Relaxed structures from a DFT study of an adlayer of acac on Al-terminated RuAl(100)

They can include metastable forms and reference structures, such as a clean host or a free molecule. Learned potentials proposed many of the starting structures, and made any amorphous part.

A slab (Al72C25H35O10Ru54), relaxed in rev-vdW-DF2 with the first 72 atoms held:
196
Lattice="12.6974 0 0 0 12.6974 0 0 0 30" pbc="T T F"
Al 0 0 6
Al 4.233 0 6
Al 8.465 0 6
Al 2.116 2.116 6
Al 6.349 2.116 6
Al 10.581 2.116 6
Al 0 4.233 6
Al 4.233 4.233 6
Al 8.465 4.233 6
Al 2.116 6.349 6
Al 6.349 6.349 6
Al 10.581 6.349 6
Al 0 8.465 6
Al 4.233 8.465 6
Al 8.465 8.465 6
Al 2.116 10.581 6
Al 6.349 10.581 6
Al 10.581 10.581 6
Ru 2.116 0 7.496
Ru 6.349 0 7.496
Ru 10.581 0 7.496
Ru 0 2.116 7.496
Ru 4.233 2.116 7.496
Ru 8.465 2.116 7.496
Ru 2.116 4.233 7.496
Ru 6.349 4.233 7.496
Ru 10.581 4.233 7.496
Ru 0 6.349 7.496
Ru 4.233 6.349 7.496
Ru 8.465 6.349 7.496
Ru 2.116 8.465 7.496
Ru 6.349 8.465 7.496
Ru 10.581 8.465 7.496
Ru 0 10.581 7.496
Ru 4.233 10.581 7.496
Ru 8.465 10.581 7.496
Al 0 0 8.993
Al 4.233 0 8.993
Al 8.465 0 8.993
Al 2.116 2.116 8.993
Al 6.349 2.116 8.993
Al 10.581 2.116 8.993
Al 0 4.233 8.993
Al 4.233 4.233 8.993
Al 8.465 4.233 8.993
Al 2.116 6.349 8.993
Al 6.349 6.349 8.993
Al 10.581 6.349 8.993
Al 0 8.465 8.993
Al 4.233 8.465 8.993
Al 8.465 8.465 8.993
Al 2.116 10.581 8.993
Al 6.349 10.581 8.993
Al 10.581 10.581 8.993
Ru 2.116 0 10.489
Ru 6.349 0 10.489
Ru 10.581 0 10.489
Ru 0 2.116 10.489
Ru 4.233 2.116 10.489
Ru 8.465 2.116 10.489
Ru 2.116 4.233 10.489
Ru 6.349 4.233 10.489
Ru 10.581 4.233 10.489
Ru 0 6.349 10.489
Ru 4.233 6.349 10.489
Ru 8.465 6.349 10.489
Ru 2.116 8.465 10.489
Ru 6.349 8.465 10.489
Ru 10.581 8.465 10.489
Ru 0 10.581 10.489
Ru 4.233 10.581 10.489
Ru 8.465 10.581 10.489
Al 8.464 -0.001 11.949
Al 0.009 0.009 11.959
Al 4.22 0.002 11.964
Al 2.108 2.115 11.991
Al 6.341 2.115 11.96
Al 10.586 2.124 11.968
Al 0.004 4.225 11.981
Al 4.232 4.234 11.983
Al 8.473 4.236 11.973
Al 2.113 6.344 11.973
Al 10.591 6.345 11.961
Al 6.343 6.353 11.956
Al 0 8.457 11.963
Al 4.232 8.469 11.971
Al 8.462 8.463 11.97
Al 2.125 10.581 11.983
Al 6.345 10.579 11.963
Al 10.58 10.58 11.958
Ru 10.579 0.022 13.492
Ru 4.208 2.142 13.541
Ru 8.474 2.139 13.518
Ru 12.687 2.136 13.547
Ru 2.118 4.231 13.546
Ru 6.364 4.231 13.514
Ru 10.583 4.212 13.532
Ru 0.032 6.319 13.521
Ru 4.205 6.362 13.503
Ru 8.467 6.35 13.503
Ru 2.138 8.456 13.531
Ru 6.345 8.495 13.513
Ru 10.556 8.469 13.529
Ru 0.018 10.579 13.511
Ru 4.238 10.56 13.536
Ru 8.449 10.559 13.529
Ru 2.112 12.692 13.543
Ru 6.343 12.671 13.487
Al 4.233 -0.001 14.748
Al 6.348 2.097 14.743
Al 10.596 6.332 14.738
Al 6.331 6.366 14.718
Al 0.005 8.443 14.736
Al 10.584 10.607 14.746
Al 8.456 12.695 14.718
Al 12.688 0.011 14.754
Al 10.569 2.118 14.929
Al 0.01 4.222 14.943
Al 4.247 4.269 14.911
Al 8.478 4.256 14.934
Al 8.427 8.437 14.927
Al 4.246 8.459 14.932
Al 2.138 10.556 14.932
Al 6.346 10.576 14.941
Al 2.094 2.127 14.951
Al 2.136 6.336 14.957
O 10.285 2.229 16.736
O 4.374 4.422 16.712
O 4.301 8.524 16.738
O 2.027 10.43 16.744
O 2.111 2.116 16.785
O 12.663 4.22 16.775
O 8.455 4.477 16.762
O 2.164 6.351 16.78
O 8.293 8.491 16.752
O 6.364 10.707 16.765
H 9.685 12.419 17.546
C 9.554 1.85 17.732
H 10.775 8.641 17.674
C 8.705 9.105 17.813
C 1.532 1.873 17.912
C 12.46 3.687 17.922
C 8.242 3.979 17.929
C 3.984 4.224 17.923
C 6.91 10.88 17.915
C 2.162 5.967 18.005
C 4.207 8.738 17.995
C 2.09 10.116 17.987
H 4.518 2.182 18.081
H 2.45 12.645 18.073
H 6.379 0.226 18.234
H 10.742 4.936 18.174
C 9.874 0.503 18.306
C 8.589 2.673 18.329
C 0.437 2.563 18.437
H 0.228 6.789 18.394
H 6.2 8.057 18.368
C 9.965 8.562 18.425
C 8.041 10.19 18.397
H 0.367 11.331 18.445
H 10.952 0.453 18.536
H 6.751 5.428 18.479
C 4.703 3.117 18.637
H 5.788 3.281 18.592
C 2.984 4.966 18.558
H 9.849 7.486 18.635
C 3.18 9.486 18.607
H 0.117 9.586 18.572
C 2.156 0.775 18.734
C 11.438 4.362 18.801
C 0.838 10.396 18.779
H 5.192 11.753 18.842
C 6.272 11.954 18.755
C 7.639 4.944 18.914
C 1.202 6.699 18.9
H 4.919 6.957 18.924
C 5.215 8.019 18.852
H 8.37 5.75 19.105
H 1.582 7.718 19.064
H 9.286 0.271 19.204
H 3.074 1.14 19.217
H 8.186 2.333 19.286
H 10.261 9.088 19.342
H 0.109 2.24 19.427
H 10.878 3.631 19.399
H 8.429 10.527 19.359
H 1.483 0.412 19.521
H 11.932 5.054 19.5
H 2.802 4.728 19.608
H 4.389 2.999 19.683
H 3.151 9.443 19.698
H 6.713 12.032 19.758
H 7.382 4.474 19.872
H 1.081 6.212 19.877
H 5.28 8.434 19.867
H 1.017 10.423 19.863

A slab (Al72C30H42O12Ru54), relaxed in rev-vdW-DF2 with the first 72 atoms held:
210
Lattice="12.6974 0 0 0 12.6974 0 0 0 30" pbc="T T F"
Al 0 0 6
Al 4.233 0 6
Al 8.465 0 6
Al 2.116 2.116 6
Al 6.349 2.116 6
Al 10.581 2.116 6
Al 0 4.233 6
Al 4.233 4.233 6
Al 8.465 4.233 6
Al 2.116 6.349 6
Al 6.349 6.349 6
Al 10.581 6.349 6
Al 0 8.465 6
Al 4.233 8.465 6
Al 8.465 8.465 6
Al 2.116 10.581 6
Al 6.349 10.581 6
Al 10.581 10.581 6
Ru 2.116 0 7.496
Ru 6.349 0 7.496
Ru 10.581 0 7.496
Ru 0 2.116 7.496
Ru 4.233 2.116 7.496
Ru 8.465 2.116 7.496
Ru 2.116 4.233 7.496
Ru 6.349 4.233 7.496
Ru 10.581 4.233 7.496
Ru 0 6.349 7.496
Ru 4.233 6.349 7.496
Ru 8.465 6.349 7.496
Ru 2.116 8.465 7.496
Ru 6.349 8.465 7.496
Ru 10.581 8.465 7.496
Ru 0 10.581 7.496
Ru 4.233 10.581 7.496
Ru 8.465 10.581 7.496
Al 0 0 8.993
Al 4.233 0 8.993
Al 8.465 0 8.993
Al 2.116 2.116 8.993
Al 6.349 2.116 8.993
Al 10.581 2.116 8.993
Al 0 4.233 8.993
Al 4.233 4.233 8.993
Al 8.465 4.233 8.993
Al 2.116 6.349 8.993
Al 6.349 6.349 8.993
Al 10.581 6.349 8.993
Al 0 8.465 8.993
Al 4.233 8.465 8.993
Al 8.465 8.465 8.993
Al 2.116 10.581 8.993
Al 6.349 10.581 8.993
Al 10.581 10.581 8.993
Ru 2.116 0 10.489
Ru 6.349 0 10.489
Ru 10.581 0 10.489
Ru 0 2.116 10.489
Ru 4.233 2.116 10.489
Ru 8.465 2.116 10.489
Ru 2.116 4.233 10.489
Ru 6.349 4.233 10.489
Ru 10.581 4.233 10.489
Ru 0 6.349 10.489
Ru 4.233 6.349 10.489
Ru 8.465 6.349 10.489
Ru 2.116 8.465 10.489
Ru 6.349 8.465 10.489
Ru 10.581 8.465 10.489
Ru 0 10.581 10.489
Ru 4.233 10.581 10.489
Ru 8.465 10.581 10.489
Al 4.228 0.005 11.977
Al 8.47 0.005 11.977
Al 2.121 2.122 11.977
Al 6.349 2.106 11.98
Al 10.576 2.122 11.977
Al 0 4.222 11.98
Al 4.228 4.238 11.977
Al 8.47 4.238 11.977
Al 6.349 6.338 11.98
Al 2.121 6.354 11.977
Al 10.576 6.354 11.977
Al 0 8.455 11.98
Al 4.228 8.47 11.977
Al 8.47 8.47 11.977
Al 2.121 10.587 11.977
Al 6.349 10.571 11.98
Al 10.576 10.587 11.977
Al 0 12.687 11.98
Ru 2.129 0.011 13.532
Ru 10.569 0.011 13.532
Ru 0 2.1 13.471
Ru 4.22 2.127 13.531
Ru 8.477 2.127 13.532
Ru 2.129 4.243 13.531
Ru 6.349 4.216 13.471
Ru 10.569 4.243 13.532
Ru 0 6.332 13.471
Ru 4.22 6.36 13.531
Ru 8.477 6.36 13.532
Ru 6.349 8.449 13.471
Ru 2.129 8.476 13.531
Ru 10.569 8.476 13.532
Ru 0 10.565 13.471
Ru 4.22 10.592 13.531
Ru 8.477 10.592 13.532
Ru 6.349 12.681 13.471
Al 4.273 0.01 14.895
Al 8.424 0.01 14.896
Al 2.075 2.126 14.895
Al 6.348 2.095 14.898
Al 10.622 2.126 14.895
Al 0 4.212 14.898
Al 4.273 4.242 14.895
Al 8.424 4.242 14.895
Al 6.348 6.328 14.898
Al 2.075 6.359 14.895
Al 10.622 6.359 14.895
Al 0 8.444 14.898
Al 4.273 8.475 14.895
Al 8.424 8.475 14.895
Al 2.075 10.591 14.895
Al 6.348 10.56 14.898
Al 10.622 10.591 14.895
Al 0 12.676 14.898
O 4.473 0.193 16.764
O 8.223 0.194 16.765
O 1.875 2.31 16.764
O 10.823 2.31 16.765
O 4.473 4.426 16.764
O 8.223 4.427 16.765
O 1.875 6.542 16.764
O 10.823 6.542 16.765
O 4.473 8.658 16.764
O 8.223 8.659 16.765
O 1.875 10.774 16.764
O 10.823 10.775 16.765
C 6.348 1.785 16.974
C 0 3.901 16.974
C 6.348 6.018 16.974
C 0 8.133 16.974
C 6.348 10.25 16.974
C 0 12.366 16.974
H 0.001 0.616 17.547
C 5.154 1.025 17.462
C 7.543 1.027 17.462
H 6.347 2.733 17.546
C 1.195 3.141 17.462
C 11.502 3.143 17.462
H 0.001 4.849 17.547
C 5.154 5.257 17.462
C 7.543 5.259 17.462
H 6.347 6.965 17.546
C 1.195 7.373 17.462
C 11.502 7.375 17.462
H 0.001 9.081 17.547
C 5.154 9.49 17.462
C 7.543 9.491 17.462
H 6.347 11.198 17.546
C 1.195 11.606 17.462
C 11.502 11.608 17.462
H 3.61 1.103 18.94
H 9.088 1.111 18.939
C 4.699 1.214 18.881
C 7.998 1.219 18.88
H 2.738 3.219 18.941
H 9.956 3.226 18.936
C 1.649 3.33 18.881
C 11.045 3.337 18.879
H 3.61 5.335 18.94
H 9.088 5.342 18.939
C 4.699 5.447 18.881
C 7.998 5.451 18.88
H 2.738 7.452 18.941
H 9.956 7.457 18.936
C 1.649 7.562 18.881
C 11.045 7.569 18.879
H 3.61 9.567 18.94
H 9.087 9.574 18.939
C 4.699 9.679 18.881
C 7.998 9.683 18.88
H 2.738 11.684 18.941
H 9.955 11.69 18.936
C 1.649 11.795 18.881
C 11.044 11.802 18.879
H 1.344 0.081 19.269
H 11.348 0.089 19.264
H 5.003 2.197 19.268
H 7.692 2.202 19.267
H 1.344 4.313 19.269
H 11.349 4.321 19.264
H 5.003 6.429 19.268
H 7.692 6.434 19.267
H 1.344 8.545 19.269
H 11.348 8.554 19.264
H 5.003 10.662 19.269
H 7.692 10.666 19.267
H 5.149 0.452 19.547
H 7.551 0.457 19.548
H 1.198 2.568 19.547
H 11.494 2.577 19.549
H 5.149 4.684 19.547
H 7.55 4.689 19.548
H 1.198 6.8 19.547
H 11.494 6.809 19.549
H 5.149 8.916 19.547
H 7.55 8.921 19.548
H 1.198 11.033 19.547
H 11.494 11.042 19.549

A slab (Al72C30H42O12Ru54), relaxed in rev-vdW-DF2 with the first 72 atoms held:
210
Lattice="12.6974 0 0 0 12.6974 0 0 0 30" pbc="T T F"
Al 0 0 6
Al 4.233 0 6
Al 8.465 0 6
Al 2.116 2.116 6
Al 6.349 2.116 6
Al 10.581 2.116 6
Al 0 4.233 6
Al 4.233 4.233 6
Al 8.465 4.233 6
Al 2.116 6.349 6
Al 6.349 6.349 6
Al 10.581 6.349 6
Al 0 8.465 6
Al 4.233 8.465 6
Al 8.465 8.465 6
Al 2.116 10.581 6
Al 6.349 10.581 6
Al 10.581 10.581 6
Ru 2.116 0 7.496
Ru 6.349 0 7.496
Ru 10.581 0 7.496
Ru 0 2.116 7.496
Ru 4.233 2.116 7.496
Ru 8.465 2.116 7.496
Ru 2.116 4.233 7.496
Ru 6.349 4.233 7.496
Ru 10.581 4.233 7.496
Ru 0 6.349 7.496
Ru 4.233 6.349 7.496
Ru 8.465 6.349 7.496
Ru 2.116 8.465 7.496
Ru 6.349 8.465 7.496
Ru 10.581 8.465 7.496
Ru 0 10.581 7.496
Ru 4.233 10.581 7.496
Ru 8.465 10.581 7.496
Al 0 0 8.993
Al 4.233 0 8.993
Al 8.465 0 8.993
Al 2.116 2.116 8.993
Al 6.349 2.116 8.993
Al 10.581 2.116 8.993
Al 0 4.233 8.993
Al 4.233 4.233 8.993
Al 8.465 4.233 8.993
Al 2.116 6.349 8.993
Al 6.349 6.349 8.993
Al 10.581 6.349 8.993
Al 0 8.465 8.993
Al 4.233 8.465 8.993
Al 8.465 8.465 8.993
Al 2.116 10.581 8.993
Al 6.349 10.581 8.993
Al 10.581 10.581 8.993
Ru 2.116 0 10.489
Ru 6.349 0 10.489
Ru 10.581 0 10.489
Ru 0 2.116 10.489
Ru 4.233 2.116 10.489
Ru 8.465 2.116 10.489
Ru 2.116 4.233 10.489
Ru 6.349 4.233 10.489
Ru 10.581 4.233 10.489
Ru 0 6.349 10.489
Ru 4.233 6.349 10.489
Ru 8.465 6.349 10.489
Ru 2.116 8.465 10.489
Ru 6.349 8.465 10.489
Ru 10.581 8.465 10.489
Ru 0 10.581 10.489
Ru 4.233 10.581 10.489
Ru 8.465 10.581 10.489
Al 8.457 8.461 11.946
Al 0.013 -0.001 11.978
Al 8.461 0.006 11.972
Al 2.115 2.122 11.967
Al 6.336 2.11 11.957
Al 10.58 2.108 11.951
Al 4.231 4.233 11.98
Al 8.465 4.227 11.96
Al 12.692 4.24 11.974
Al 2.13 6.366 11.984
Al 6.34 6.35 11.966
Al 10.595 6.35 11.959
Al 0.027 8.465 11.971
Al 4.215 8.465 11.989
Al 2.109 10.578 12.002
Al 6.337 10.585 11.963
Al 10.586 10.582 11.953
Al 4.232 12.684 11.991
Ru 0.012 2.12 13.477
Ru 4.188 2.104 13.507
Ru 8.464 2.115 13.497
Ru 6.37 4.243 13.492
Ru 10.557 4.233 13.502
Ru 2.108 4.255 13.516
Ru 0.049 6.327 13.534
Ru 4.231 6.333 13.549
Ru 8.461 6.315 13.512
Ru 6.318 8.451 13.502
Ru 10.588 8.485 13.487
Ru 8.499 10.606 13.503
Ru 12.671 10.609 13.52
Ru 6.348 12.695 13.544
Ru 10.588 12.668 13.513
Ru 2.119 0.033 13.556
Ru 2.153 8.446 13.603
Ru 4.194 10.588 13.559
Al 6.327 2.135 14.724
Al 10.596 2.1 14.718
Al 10.595 6.359 14.735
Al 0.006 8.462 14.743
Al 8.451 8.466 14.682
Al 6.39 10.565 14.718
Al 8.488 0.021 14.924
Al 12.686 0.04 14.949
Al 2.077 2.171 14.922
Al 4.244 4.208 14.86
Al 12.673 4.205 14.905
Al 6.345 6.338 14.88
Al 2.046 10.605 14.891
Al 10.582 10.582 14.942
Al 4.243 0.059 14.977
Al 8.454 4.195 14.967
Al 2.18 6.294 15.039
Al 4.257 8.398 14.963
H 4.48 10.545 16.137
O 1.596 2.684 16.633
O 4.464 3.881 16.633
O 12.215 4.603 16.642
O 1.665 11.109 16.627
O 8.63 0.006 16.747
O 12.348 0.389 16.746
O 6.687 6.093 16.666
O 8.538 3.9 16.797
O 10.584 10.404 16.766
O 4.31 0.107 16.912
O 2.287 6.14 16.942
O 4.443 8.278 16.857
H 8.548 8.334 17.192
C 4.62 10.539 17.228
H 6.803 8.6 17.331
C 7.466 6.555 17.581
C 7.634 8.027 17.747
H 0.607 8.711 17.655
C 4.632 9.236 17.718
C 1.145 10.744 17.746
C 4.42 11.813 17.749
C 4.646 4.25 17.844
C 1.528 2.805 17.908
H 6.456 3.128 17.94
C 12.477 4.593 17.903
H 2.33 8.956 17.886
C 10.014 10.259 17.914
C 8.336 12.162 17.881
C 8.644 4.404 17.986
C 12.323 12.695 17.972
H 6.525 0.583 18.054
C 2.784 5.971 18.113
H 3.317 1.711 18.19
H 10.688 8.247 18.159
C 1.351 9.342 18.186
H 12.098 6.63 18.293
H 10.455 0.924 18.375
H 10.679 5.619 18.434
C 8.241 5.688 18.365
C 8.953 11.027 18.419
C 0.667 3.721 18.537
C 3.915 5.231 18.507
C 0.323 11.595 18.49
H 10.315 3.237 18.628
C 5.65 3.439 18.617
C 7.312 0.183 18.707
C 2.393 1.921 18.738
C 11.75 5.654 18.668
H 7.815 8.303 18.794
C 10.57 9.155 18.771
C 11.421 0.78 18.878
H 1.881 0.953 18.879
H 11.857 1.777 19.049
H 5.163 2.525 18.995
C 9.317 3.521 18.991
H 1.139 7.061 19.008
H 8.746 2.588 19.094
C 4.87 8.833 19.148
H 11.57 9.433 19.134
H 7.777 1.044 19.216
H 5.051 7.751 19.197
C 4.208 12.073 19.213
H 8.619 6.07 19.317
C 2.077 6.598 19.298
H 1.191 9.224 19.265
H 8.602 10.736 19.411
H 3.135 11.959 19.447
H 4.506 0.392 19.492
H 6.063 3.993 19.47
H 0.073 11.292 19.508
H 6.883 12.235 19.482
H 0.739 3.792 19.623
H 4.156 5.327 19.569
H 9.935 8.933 19.638
H 5.734 9.369 19.569
H 2.602 2.351 19.728
H 11.267 0.284 19.846
H 11.905 5.603 19.754
H 2.72 7.355 19.768
H 3.997 9.08 19.774
H 4.76 11.354 19.829
H 9.405 3.996 19.977
H 1.879 5.83 20.059

A slab (Al72C30H42O12Ru54), relaxed in rev-vdW-DF2 with the first 72 atoms held:
210
Lattice="12.6974 0 0 0 12.6974 0 0 0 30" pbc="T T F"
Al 0 0 6
Al 4.233 0 6
Al 8.465 0 6
Al 2.116 2.116 6
Al 6.349 2.116 6
Al 10.581 2.116 6
Al 0 4.233 6
Al 4.233 4.233 6
Al 8.465 4.233 6
Al 2.116 6.349 6
Al 6.349 6.349 6
Al 10.581 6.349 6
Al 0 8.465 6
Al 4.233 8.465 6
Al 8.465 8.465 6
Al 2.116 10.581 6
Al 6.349 10.581 6
Al 10.581 10.581 6
Ru 2.116 0 7.496
Ru 6.349 0 7.496
Ru 10.581 0 7.496
Ru 0 2.116 7.496
Ru 4.233 2.116 7.496
Ru 8.465 2.116 7.496
Ru 2.116 4.233 7.496
Ru 6.349 4.233 7.496
Ru 10.581 4.233 7.496
Ru 0 6.349 7.496
Ru 4.233 6.349 7.496
Ru 8.465 6.349 7.496
Ru 2.116 8.465 7.496
Ru 6.349 8.465 7.496
Ru 10.581 8.465 7.496
Ru 0 10.581 7.496
Ru 4.233 10.581 7.496
Ru 8.465 10.581 7.496
Al 0 0 8.993
Al 4.233 0 8.993
Al 8.465 0 8.993
Al 2.116 2.116 8.993
Al 6.349 2.116 8.993
Al 10.581 2.116 8.993
Al 0 4.233 8.993
Al 4.233 4.233 8.993
Al 8.465 4.233 8.993
Al 2.116 6.349 8.993
Al 6.349 6.349 8.993
Al 10.581 6.349 8.993
Al 0 8.465 8.993
Al 4.233 8.465 8.993
Al 8.465 8.465 8.993
Al 2.116 10.581 8.993
Al 6.349 10.581 8.993
Al 10.581 10.581 8.993
Ru 2.116 0 10.489
Ru 6.349 0 10.489
Ru 10.581 0 10.489
Ru 0 2.116 10.489
Ru 4.233 2.116 10.489
Ru 8.465 2.116 10.489
Ru 2.116 4.233 10.489
Ru 6.349 4.233 10.489
Ru 10.581 4.233 10.489
Ru 0 6.349 10.489
Ru 4.233 6.349 10.489
Ru 8.465 6.349 10.489
Ru 2.116 8.465 10.489
Ru 6.349 8.465 10.489
Ru 10.581 8.465 10.489
Ru 0 10.581 10.489
Ru 4.233 10.581 10.489
Ru 8.465 10.581 10.489
Al 0.016 0.004 11.979
Al 4.219 0.01 11.98
Al 2.114 2.105 11.983
Al 6.336 2.118 11.955
Al 10.582 2.112 11.971
Al 4.233 4.228 11.982
Al 8.465 4.234 11.976
Al 12.688 4.231 11.97
Al 6.345 6.349 11.954
Al 10.586 6.348 11.966
Al 2.121 6.359 11.964
Al 0.001 8.476 11.974
Al 4.233 8.466 11.972
Al 8.473 8.468 11.98
Al 2.104 10.583 11.992
Al 6.358 10.58 11.968
Al 10.581 10.564 11.982
Al 8.469 12.686 11.966
Ru 4.199 2.113 13.532
Ru 8.482 2.107 13.487
Ru 12.683 2.137 13.49
Ru 2.114 4.241 13.508
Ru 6.352 4.232 13.516
Ru 10.564 4.206 13.538
Ru 0.04 6.316 13.491
Ru 8.466 6.341 13.516
Ru 4.2 6.357 13.507
Ru 6.368 8.489 13.498
Ru 4.232 10.591 13.48
Ru 8.466 10.582 13.547
Ru 12.694 10.618 13.541
Ru 6.358 12.678 13.486
Ru 10.586 12.673 13.484
Ru 2.146 8.474 13.56
Ru 10.553 8.481 13.555
Ru 2.111 12.692 13.581
Al 6.344 2.093 14.714
Al 10.623 6.336 14.728
Al 6.297 6.365 14.703
Al 0.004 8.424 14.72
Al 8.488 0.009 14.864
Al 12.661 0.074 14.895
Al 2.085 2.13 14.902
Al 10.578 2.076 14.935
Al 8.452 4.142 14.937
Al 4.227 4.23 14.918
Al 12.688 4.216 14.928
Al 2.137 6.346 14.933
Al 4.283 8.513 14.881
Al 6.346 10.599 14.915
Al 4.258 12.673 14.893
Al 8.434 8.503 14.959
Al 2.169 10.586 14.95
Al 10.539 10.592 14.956
H 8.277 6.251 16.16
H 0.022 10.242 16.152
O 1.728 2.498 16.633
O 8.602 0.213 16.722
O 4.403 4.064 16.735
O 12.439 4.498 16.72
O 2.332 6.202 16.733
O 4.557 8.698 16.738
O 12.463 0.279 16.766
O 8.443 3.977 16.849
O 4.539 12.521 16.756
O 8.38 8.519 16.875
O 10.47 10.507 16.869
O 2.258 10.598 16.87
C 10.507 1.742 17.003
C 6.075 10.618 16.988
C 8.396 6.243 17.248
C 0.023 10.183 17.249
C 11.674 0.945 17.514
C 9.293 0.994 17.46
C 5.322 9.415 17.465
H 7.034 10.613 17.543
C 5.332 11.822 17.468
H 10.52 2.684 17.585
C 8.517 4.942 17.725
C 8.45 7.55 17.735
C 11.418 10.333 17.732
C 1.302 10.447 17.732
C 1.772 2.662 17.905
C 4.5 4.504 17.94
C 2.816 6.385 17.91
C 0.122 4.54 17.954
H 3.647 1.721 18.213
H 6.268 3.336 18.208
H 12.305 6.586 18.219
H 2.751 8.453 18.212
H 2.28 0.674 18.457
C 3.818 5.596 18.489
H 1.21 7.665 18.539
C 2.639 1.698 18.649
C 1.041 3.671 18.554
C 2.294 7.563 18.668
H 7.737 1.465 18.833
C 5.454 3.745 18.824
H 11.071 5.473 18.775
C 12.157 5.631 18.751
H 5.49 0.676 18.946
C 8.778 1.107 18.866
C 5.439 8.978 18.897
C 5.508 12.276 18.89
C 11.946 0.949 18.993
H 5.464 7.878 18.95
C 8.773 4.537 19.146
H 0.261 0.592 19.206
H 9.722 3.98 19.206
C 8.598 7.918 19.183
C 11.038 10.304 19.183
C 1.664 10.641 19.18
H 8.751 0.106 19.336
H 4.94 2.901 19.313
H 8.511 9.002 19.303
H 2.754 10.632 19.293
H 10.024 10.702 19.315
H 6.441 11.891 19.323
H 11.833 1.969 19.393
H 6.319 9.414 19.383
H 11.231 0.309 19.537
H 9.372 1.777 19.494
H 7.99 3.852 19.497
H 4.067 5.834 19.524
H 4.552 9.303 19.471
H 1.295 11.615 19.537
H 4.672 11.911 19.517
H 1.208 3.792 19.625
H 5.859 4.386 19.618
H 9.586 7.601 19.557
H 11.059 9.267 19.556
H 2.676 1.891 19.731
H 2.55 7.529 19.736
H 8.823 5.395 19.826
H 12.541 5.71 19.777
H 7.838 7.418 19.802
H 1.221 9.866 19.82
H 11.742 10.879 19.798
